Relaxed structures: amorphous Al60Si26B14 oxynitride with 5% N

A learned potential made each cell by melting and quenching, and DFT then relaxed it at 0 K.

A cell of the glass, with its volume free (Al23B6N3O59Si10), relaxed in r2SCAN+rVV10:
101
Lattice="10.8943 0 0 0 10.8943 0 0 0 10.8943" pbc="T T T"
O 7.35 6.436 0.001
O 2.637 4.564 0.098
O 5.204 8.218 0.193
Al 10.018 9.419 0.166
O 3.692 10.256 0.32
Al 7.293 4.696 0.379
B 2.687 3.255 0.537
B 7.98 7.568 0.549
Al 9.041 1.006 0.979
Al 4.356 4.795 1.016
O 8.76 4.398 1.175
O 0.335 8.889 1.209
Al 4.753 9.311 1.515
O 3.504 3.211 1.712
O 6.033 4.697 1.664
O 8.782 10.3 1.739
O 7.543 7.958 1.794
O 9.665 2.11 2.145
O 1.525 6.854 2.183
O 6.137 10.038 2.293
Si 9.119 3.572 2.469
O 3.664 5.565 2.485
Si 0.391 7.975 2.512
O 3.778 8.293 2.523
Si 7.619 9.445 2.476
O 9.931 7.104 2.735
Si 2.932 6.984 2.916
Al 3.481 3.977 3.337
O 7.725 3.348 3.442
O 10.034 4.524 3.426
Al 6.383 4.835 3.429
O 7.781 6.043 3.68
Si 9.431 6.001 3.795
O 0.729 8.745 3.864
O 5.107 3.656 3.987
O 4.525 0.789 4.108
O 7.972 9.038 4.1
O 5.542 6.267 4.265
O 2.822 6.89 4.533
Al 6.859 7.502 4.5
O 2.412 3.597 4.554
O 8.966 0.801 4.685
O 5.441 8.715 4.79
Al 4.967 2.199 4.95
Al 8.077 2.351 4.868
Al 4.483 10.206 4.947
Al 4.381 7.305 5.086
B 10.302 0.947 5.163
O 9.665 6.332 5.321
N 10.799 2.216 5.428
Al 1.265 9.331 5.386
O 2.946 9.681 5.454
Al 8.858 9.968 5.535
O 10.751 10.565 5.511
O 6.602 1.794 5.632
Al 1.399 3.159 5.81
B 10.054 3.331 6.087
O 8.712 3.431 6.066
O 7.035 7.103 6.334
O 4.325 2.531 6.499
O 9.324 8.647 6.623
Al 8.884 6.914 6.737
O 5.157 10.847 6.69
N 0.119 4.13 6.843
O 7.797 10.663 6.76
O 4.539 7.223 6.856
O 1.198 8.386 6.948
Si 6.643 0.805 6.972
B 5.923 7.174 7.261
O 1.952 2.421 7.394
Si 3.518 2.609 7.836
Al 2.673 7.707 7.779
Al 10.566 8.409 7.874
Si 0.278 5.38 8.1
O 1.889 5.982 8.1
N 10.069 6.645 8.122
Si 4.325 10.562 8.077
Al 0.465 2.816 8.349
O 3.125 9.485 8.259
O 6.569 1.584 8.362
O 6.245 7.177 8.53
O 10.713 1.228 8.605
O 3.704 3.933 8.649
O 3.726 1.117 8.67
O 5.335 9.971 9.146
O 10.587 9.688 9.154
O 0.361 4.253 9.316
B 10.544 0.192 9.413
Al 3.16 5.42 9.447
O 3.335 7.352 9.426
Si 6.66 2.128 9.946
O 6.969 3.707 9.912
Al 4.045 8.951 9.925
Al 5.808 6.889 10.151
O 4.785 5.528 10.393
Al 3.771 1.039 10.604
O 5.254 1.872 10.703
O 8.803 8.271 10.676
O 10.27 0.304 10.781
O 7.816 1.373 10.758
O 2.382 2.111 10.796

A cell of the glass, with its volume free (Al24B5N3O59Si10), relaxed in r2SCAN+rVV10:
101
Lattice="10.5742 0 0 0 10.5742 0 0 0 10.5742" pbc="T T T"
O 6.119 0.678 0.125
Si 2.482 2.446 0.098
O 1.472 3.624 0.287
O 1.262 6.266 0.311
Si 4.777 4.209 0.367
Al 1.158 10.445 0.534
O 6.257 3.603 0.709
Al 8.027 4.242 0.827
O 9.832 4.732 0.845
O 8.619 9.388 0.913
O 2.271 1.133 1.043
Al 6.674 9.712 1.015
Al 8 7.162 1.342
Al 6.439 1.882 1.413
O 8.209 2.66 1.627
Si 0.239 5.822 1.554
O 4.045 4.737 1.736
O 9.799 7.127 1.763
O 7.542 5.567 2.024
O 6.826 8.213 2.041
Al 9.977 8.923 2.125
O 5.014 9.798 2.227
O 0.538 10.284 2.177
O 7.296 0.437 2.268
O 4.907 1.618 2.426
B 4.397 0.395 2.639
O 1.169 5.329 2.718
O 0.531 2.372 2.927
Al 9.308 2.546 2.966
Al 1.49 0.897 3.075
O 3.158 0.158 3.39
Si 4.095 4.542 3.358
Al 5.915 8.756 3.468
B 7.445 0.326 3.601
Al 0.84 3.99 3.738
Al 6.844 5.453 3.665
O 9.523 4.038 3.818
O 5.622 4.218 3.753
O 9.462 8.694 3.762
O 5.891 6.949 3.993
O 8.307 1.437 4.103
O 2.931 3.594 4.061
O 3.689 5.989 4.09
O 1.422 8.245 4.101
B 4.528 7.018 4.218
O 4.248 8.367 4.355
O 6.844 9.988 4.358
Al 2.737 9.253 4.484
O 1.048 0.53 4.762
Si 10.513 7.903 4.752
O 10.287 6.338 4.918
O 7.762 5.618 5.137
O 0.876 4.043 5.533
Al 9.564 4.835 5.47
Si 8.229 1.734 5.759
Al 2.53 3.617 5.834
O 6.636 1.755 6.131
Si 1.668 0.51 6.214
O 8.919 3.118 6.216
O 10.423 8.546 6.223
O 2.731 9.782 6.235
O 8.885 0.488 6.449
O 2.573 1.866 6.44
Si 7.427 5.995 6.721
O 3.747 3.834 7.133
Al 9.81 9.812 7.118
O 6.195 5.108 7.217
O 8.85 5.286 7.221
O 7.249 7.511 7.238
O 3.579 6.504 7.379
N 0.806 0.174 7.642
Si 6.544 1.378 7.714
Al 3.528 2.28 7.925
Al 4.622 5.218 7.912
B 2.38 6.426 8.048
Al 2.369 9.32 8.019
O 6.468 10.321 7.964
Al 8.68 3.659 8.07
O 5.043 1.609 8.328
O 7.665 2.251 8.471
O 1.836 5.219 8.452
N 1.753 7.669 8.456
Al 7.186 8.705 8.503
O 8.878 9.332 8.569
O 10.349 3.278 8.683
Al 0.455 1.647 8.753
O 2.206 1.989 9.083
O 3.533 10.051 9.061
O 10.085 6.277 9.28
Al 5.214 10.415 9.379
Al 0.66 4.635 9.648
O 8.213 4.719 9.586
B 8.753 6.019 9.612
O 4.739 5.147 9.664
Si 0.771 7.407 9.774
O 6.168 8.923 9.958
Al 9.547 9.785 10.082
O 10.443 0.77 10.167
O 8.005 7.006 10.154
O 4.024 2.81 10.559
N 0.483 8.851 10.563

A cell of the glass, with its volume free (Al22B5N3O56Si10), relaxed in r2SCAN+rVV10:
96
Lattice="10.445 0 0 0 10.445 0 0 0 10.445" pbc="T T T"
Al 5.044 4.924 0.048
Si 10.388 1.848 0.086
O 2.663 9.415 0.341
O 7.325 2.622 0.437
Si 8.07 5.91 0.432
O 10.385 7.981 0.524
Al 5.838 9.922 0.535
O 6.486 5.784 0.581
Al 2.744 0.667 0.655
O 0.495 3.233 0.693
Al 1.247 6.88 0.726
O 9.443 1.064 1.102
O 4.865 3.489 1.136
O 4.491 0.395 1.377
O 7.165 0.221 1.533
Si 7.974 1.621 1.519
O 8.908 5.902 1.768
O 4.123 6.224 1.947
O 6.226 8.525 1.867
O 1.812 0.906 2.112
N 1.395 6.126 2.341
Al 5.205 7.391 2.737
Al 4.79 3.533 2.902
Al 10.176 5.712 2.941
Al 7.249 9.542 2.914
O 7.837 2.232 2.974
Si 2.891 5.761 2.974
Al 4.436 0.057 3.124
O 4.084 8.705 3.188
O 3.312 4.273 3.441
O 4.968 1.892 3.545
O 8.764 9.157 3.45
Si 1.616 0.488 3.643
O 9.685 4.118 3.606
O 6.219 4.296 3.658
O 1.158 9.279 3.91
O 6.104 0.001 4.034
Al 7.91 3.661 3.96
O 5.988 6.664 4.126
O 3.097 0.24 4.261
B 5.915 1.353 4.392
O 9.99 6.761 4.411
Al 2.85 8.615 4.428
Al 10.006 8.592 4.435
O 0.758 1.559 4.462
O 3.026 6.637 4.461
B 6.316 5.426 4.655
Al 10.319 2.957 4.781
O 7.743 5.127 5.108
O 8.736 2.526 5.393
O 6.356 2.043 5.467
Al 9.278 5.778 5.708
O 5.398 5.087 5.926
Al 3.712 5.71 5.868
O 0.084 4.331 6.008
N 3.268 8.835 6.129
O 9.81 9.073 6.092
O 2.775 4.271 6.23
Si 7.624 2.119 6.503
Si 1.397 4.411 6.995
O 5.134 0.132 7.121
O 9.032 6.74 7.1
O 2.611 1.05 7.25
Si 3.577 10.206 7.155
B 3.316 8.076 7.31
Si 9.101 8.353 7.305
O 7.492 3.503 7.446
O 3.478 6.696 7.434
O 7.728 0.947 7.545
Al 6.091 4.661 7.562
O 1.3 5.863 7.679
O 7.529 8.774 7.652
Al 6.449 10.298 8.218
O 1.263 3.394 8.287
O 6.26 6.149 8.326
N 3.281 9.014 8.412
Al 2.184 1.881 8.68
O 9.877 8.644 8.736
Al 6.859 7.618 8.847
Si 2.427 6.004 8.924
O 5.818 3.696 9.18
O 9.482 2.525 9.272
Al 7.805 3.238 9.298
O 3.626 5.076 9.463
O 5.962 8.893 9.556
O 5.991 0.82 9.685
Al 0.037 4.163 9.734
B 2.855 8.71 9.695
O 8.707 4.799 9.801
O 1.16 1.006 9.87
O 3.467 1.873 9.898
O 2.499 7.35 9.905
B 9.588 8.047 9.917
O 1.075 5.552 9.987
O 8.298 7.357 10.003
Al 5.193 2.271 10.256

A cell of the glass, with its volume free (Al23B6N3O59Si10), relaxed in r2SCAN+rVV10:
101
Lattice="10.5778 0 0 0 10.5778 0 0 0 10.5778" pbc="T T T"
O 2.432 1.804 0.011
Si 5.454 3.841 0.119
O 5.176 5.41 0.105
B 4.263 8.84 0.368
O 1.664 4.608 0.466
Al 8.327 9.208 0.512
O 2.795 9.363 0.696
O 9.957 9.741 0.671
O 6.803 3.385 0.888
Si 2.73 0.419 1.02
Al 1.56 7.784 0.967
Al 2.527 3.32 1.08
Al 4.424 6.548 1.141
O 10.478 6.666 1.115
O 4.299 3.325 1.205
Al 7.091 1.36 1.395
Al 8.419 3.792 1.39
O 8.035 7.692 1.52
O 5.088 8.212 1.486
O 7.339 10.126 1.658
O 1.315 0.613 1.795
O 8.676 2.092 1.834
O 3.987 0.832 1.855
O 2.793 6.858 1.913
Si 9.15 6.643 2.139
Si 0.102 10.165 2.058
Al 6.566 8.673 2.327
O 0.898 8.727 2.398
N 8.715 5.12 2.597
Al 4.433 2.302 2.776
O 6.155 1.774 2.895
O 2.598 2.935 2.866
O 4.854 5.904 2.9
O 0.262 2.924 3.245
O 9.824 0.153 3.289
Al 9.45 1.877 3.389
O 5.62 9.872 3.514
O 9.6 7.489 3.59
B 1.491 2.617 3.654
Al 3.39 6.821 3.717
Al 0.758 8.043 4.026
N 7.401 8.569 4.01
O 3.518 8.523 4.145
O 5.141 3.522 4.16
B 6.859 9.846 4.227
O 3.593 0.754 4.335
Si 5.468 5.14 4.254
O 8.332 2.867 4.425
Al 8.637 4.671 4.404
O 1.655 6.516 4.379
B 8.675 8.209 4.427
Si 4.32 9.841 4.482
Al 6.638 2.26 4.577
O 6.978 5.267 4.788
O 7.229 0.395 4.88
O 1.629 1.95 4.864
O 1.088 9.3 5.074
B 2.533 1.024 5.204
O 4.497 6.147 5.21
O 10.044 5.228 5.313
O 9.233 8.504 5.609
Si 0.95 5.699 5.741
O 4.979 9.976 5.985
O 1.981 4.564 6.198
O 2.51 0.358 6.398
O 6.26 2.077 6.385
Al 6.629 0.335 6.619
Al 1.56 9.391 6.687
O 0.912 6.944 6.824
O 4.911 4.375 7.032
Al 4.982 6.156 6.965
Si 9.166 9.132 7.091
O 8.166 10.325 7.245
Al 3.134 4.396 7.497
Al 3.966 10.392 7.51
O 6.168 7.231 7.633
Al 6.185 3.32 7.71
O 2.965 8.887 7.711
O 0.108 9.249 7.712
O 7.776 3.949 7.864
O 3.455 6.134 7.926
O 8.837 7.745 7.978
O 5.691 0.019 8.107
Al 0.067 7.266 8.334
O 3.332 0.917 8.666
O 2.643 3.232 8.666
Al 2.929 7.52 8.821
Si 7.307 7.47 8.771
O 10.26 5.642 8.89
Al 8.634 4.828 9.027
B 2.844 2.012 9.189
O 5.399 3.122 9.274
O 7.674 6.168 9.607
Si 6.238 10.285 9.617
O 1.344 7.523 9.678
N 7.243 8.909 9.658
O 6.94 0.995 10.247
O 3.983 7.641 10.19
O 4.837 9.935 10.342
O 9.342 4.147 10.544
Al 0.177 5.225 10.559

A cell of the glass, with its volume free (Al24B5N3O59Si10), relaxed in r2SCAN+rVV10:
101
Lattice="10.7281 0 0 0 10.7281 0 0 0 10.7281" pbc="T T T"
O 6.943 3.315 0.051
O 2.318 8.704 0.063
O 0.073 10.33 0.241
O 7.473 9.745 0.354
Al 9.064 10.612 0.418
O 0.761 2.15 0.581
Al 2.727 5.157 0.568
O 1.063 5.642 0.648
O 5.092 1.619 0.731
O 9.883 3.888 0.935
Al 4.843 10.63 1.151
B 10.495 2.726 1.306
Si 6.372 2.588 1.358
Si 10.559 5.271 1.586
O 9.491 6.466 1.773
Al 2.191 9.164 1.785
Al 7.325 9.332 2.057
O 3.405 10.424 2.08
O 7.38 1.683 2.215
N 3.509 5.239 2.16
O 8.862 10.351 2.322
O 5.594 3.478 2.439
O 7.415 7.71 2.517
O 3.277 8.028 2.534
O 5.773 9.937 2.501
O 10.221 2.231 2.613
O 0.898 9.539 2.763
Si 4.266 4.112 3.083
O 0.195 4.809 3.095
Si 8.717 6.983 3.122
Al 8.749 1.383 3.245
Al 3.677 6.572 3.418
Al 4.28 9.291 3.377
Al 10.137 9.596 3.449
O 3.254 2.928 3.665
Al 10.259 3.512 3.981
O 9.502 8.109 3.991
O 5.082 7.654 4.073
O 8.395 5.793 4.183
O 4.7 5.036 4.374
O 9.765 0.296 4.503
O 8.702 2.753 4.548
O 2.582 6.704 4.813
O 3.936 9.825 4.961
Si 2.492 2.832 5.076
O 0.914 3.514 5.203
Si 5.416 7.663 5.629
O 2.401 1.382 5.658
Al 8.011 5.983 5.841
O 7.731 0.534 5.966
O 6.305 8.956 6.032
Si 9.391 0.375 6.089
O 3.179 3.913 6.145
Al 4.935 4.747 6.106
O 6.214 6.239 6.071
B 2.757 6.884 6.105
Al 3.51 0.165 6.201
O 6.007 3.303 6.246
Al 8.051 2.811 6.285
O 5.339 0.84 6.508
Al 1.334 4.624 6.623
O 4.074 7.367 6.586
O 9.743 1.843 6.73
O 8.53 4.478 6.675
Si 6.511 10.408 6.706
O 9.811 9.855 6.923
O 8.446 7.253 6.963
N 1.887 6.303 7.086
Si 5.68 2.22 7.491
O 10.532 5.369 7.531
B 0.63 6.569 7.712
Al 9.477 8.456 7.842
O 3.221 10.493 7.796
O 4.427 5.13 7.878
O 7.27 2.291 7.999
O 1.54 3.462 7.958
Al 0.105 2.415 8.087
B 9.222 4.747 8.053
O 0.202 7.668 8.308
O 6.706 10.285 8.258
Al 3.294 3.787 8.388
N 4.452 2.384 8.542
Al 4.35 6.799 8.475
Al 7.615 6.913 8.578
O 9.539 3.465 8.703
O 3.305 8.194 8.841
O 0.599 1.009 8.856
O 8.334 5.408 8.906
O 5.966 7.461 8.941
O 8.316 8.416 9.175
Al 3.362 9.925 9.366
Al 8.118 2.731 9.618
Al 6.606 9.186 9.601
B 2.863 7.71 10.051
Al 3.86 2.107 10.228
O 3.336 6.423 10.17
O 2.67 0.686 10.344
O 3.108 3.728 10.258
O 4.941 9.815 10.296
Si 0.964 0.815 10.388
O 8.844 1.381 10.38

A cell of the glass, with its volume free (Al23B6N3O59Si10), relaxed in r2SCAN+rVV10:
101
Lattice="10.6587 0 0 0 10.6587 0 0 0 10.6587" pbc="T T T"
O 10.381 5.424 0.029
O 7.493 0.662 0.079
Al 9.904 0.871 0.064
O 4.785 0.018 0.185
O 9.384 2.524 0.429
O 6.901 3.718 0.722
Al 7.36 7.402 0.665
Al 6.397 10.185 0.823
B 4.334 1.156 0.89
N 3.002 1.585 0.882
Si 10.221 8.618 0.885
O 0.967 3.676 1.286
O 8.906 7.82 1.298
O 9.951 10.232 1.304
Al 4.663 5.958 1.388
Si 2.513 8.316 1.422
O 3.282 6.919 1.551
O 0.884 8.14 1.609
O 5.306 1.754 1.67
Al 10.644 5.14 1.846
Al 8.492 3.058 1.933
O 6.158 6.928 1.881
Si 5.835 3.27 1.96
Al 1.835 2.391 2.074
O 4.764 4.409 2.192
O 9.156 4.534 2.397
O 6.41 9.43 2.425
O 2.9 9.348 2.603
O 1.03 0.936 2.883
Al 10.002 0.336 3.016
O 8.879 1.664 3.063
O 6.951 3.023 3.114
O 0.844 5.929 3.053
Si 6.26 7.997 3.172
O 2.669 3.022 3.475
Al 2.305 10.551 3.642
O 7.552 7.445 3.965
O 4.923 7.67 4.019
O 3.711 0.92 4.056
B 3.601 2.325 4.06
O 9.612 9.881 4.264
Al 7.722 2.006 4.515
Si 1.272 6.308 4.519
O 2.881 6.051 4.606
O 4.69 2.787 4.783
O 0.898 7.8 4.946
O 6.664 0.66 5.095
Si 4.273 6.638 5.079
O 5.342 5.411 5.213
B 7.985 7.537 5.269
O 1.631 10.312 5.265
Al 4.922 0.616 5.426
Al 0.162 9.263 5.362
Si 5.396 3.906 5.697
O 0.577 5.371 5.662
O 8.916 1.376 5.792
O 6.927 3.344 5.804
O 8.751 6.487 5.755
O 4.664 9.62 5.802
O 7.603 8.624 5.99
Al 8.118 10.337 6.027
Si 9.885 5.583 6.503
O 9.323 4.014 6.594
O 4.08 7.258 6.575
Al 2.133 0.372 6.818
O 3.79 1.188 6.769
O 9.968 9.56 6.86
Si 4.084 8.803 7.018
Al 9.886 2.22 7.071
N 0.97 1.713 7.208
O 4.746 3.705 7.194
Al 7.787 3.668 7.341
O 2.735 9.48 7.679
O 7.257 10.376 7.836
O 10.089 6.093 8.001
O 8.353 2.235 8.144
Al 3.693 2.173 8.239
B 1.22 2.76 8.163
B 5.528 3.601 8.376
O 4.985 8.94 8.434
N 6.688 4.409 8.547
Al 9.655 9.139 8.507
O 2.4 3.246 8.611
Al 6.798 8.83 8.631
O 0.046 3.299 8.712
O 8.327 7.962 8.668
Al 7.852 0.85 9.043
O 9.478 0.077 9.233
O 2.936 0.773 9.237
O 5.142 2.572 9.161
Al 3.675 9.795 9.505
Al 9.513 6.568 9.555
O 10.412 8.268 9.921
Si 6.683 4.882 10.163
O 7.863 6.015 10.324
B 2.243 1.216 10.409
O 0.904 1.325 10.442
Al 0.014 3.648 10.42
O 6.623 8.735 10.437
O 5.29 5.612 10.457
O 2.726 8.911 10.595
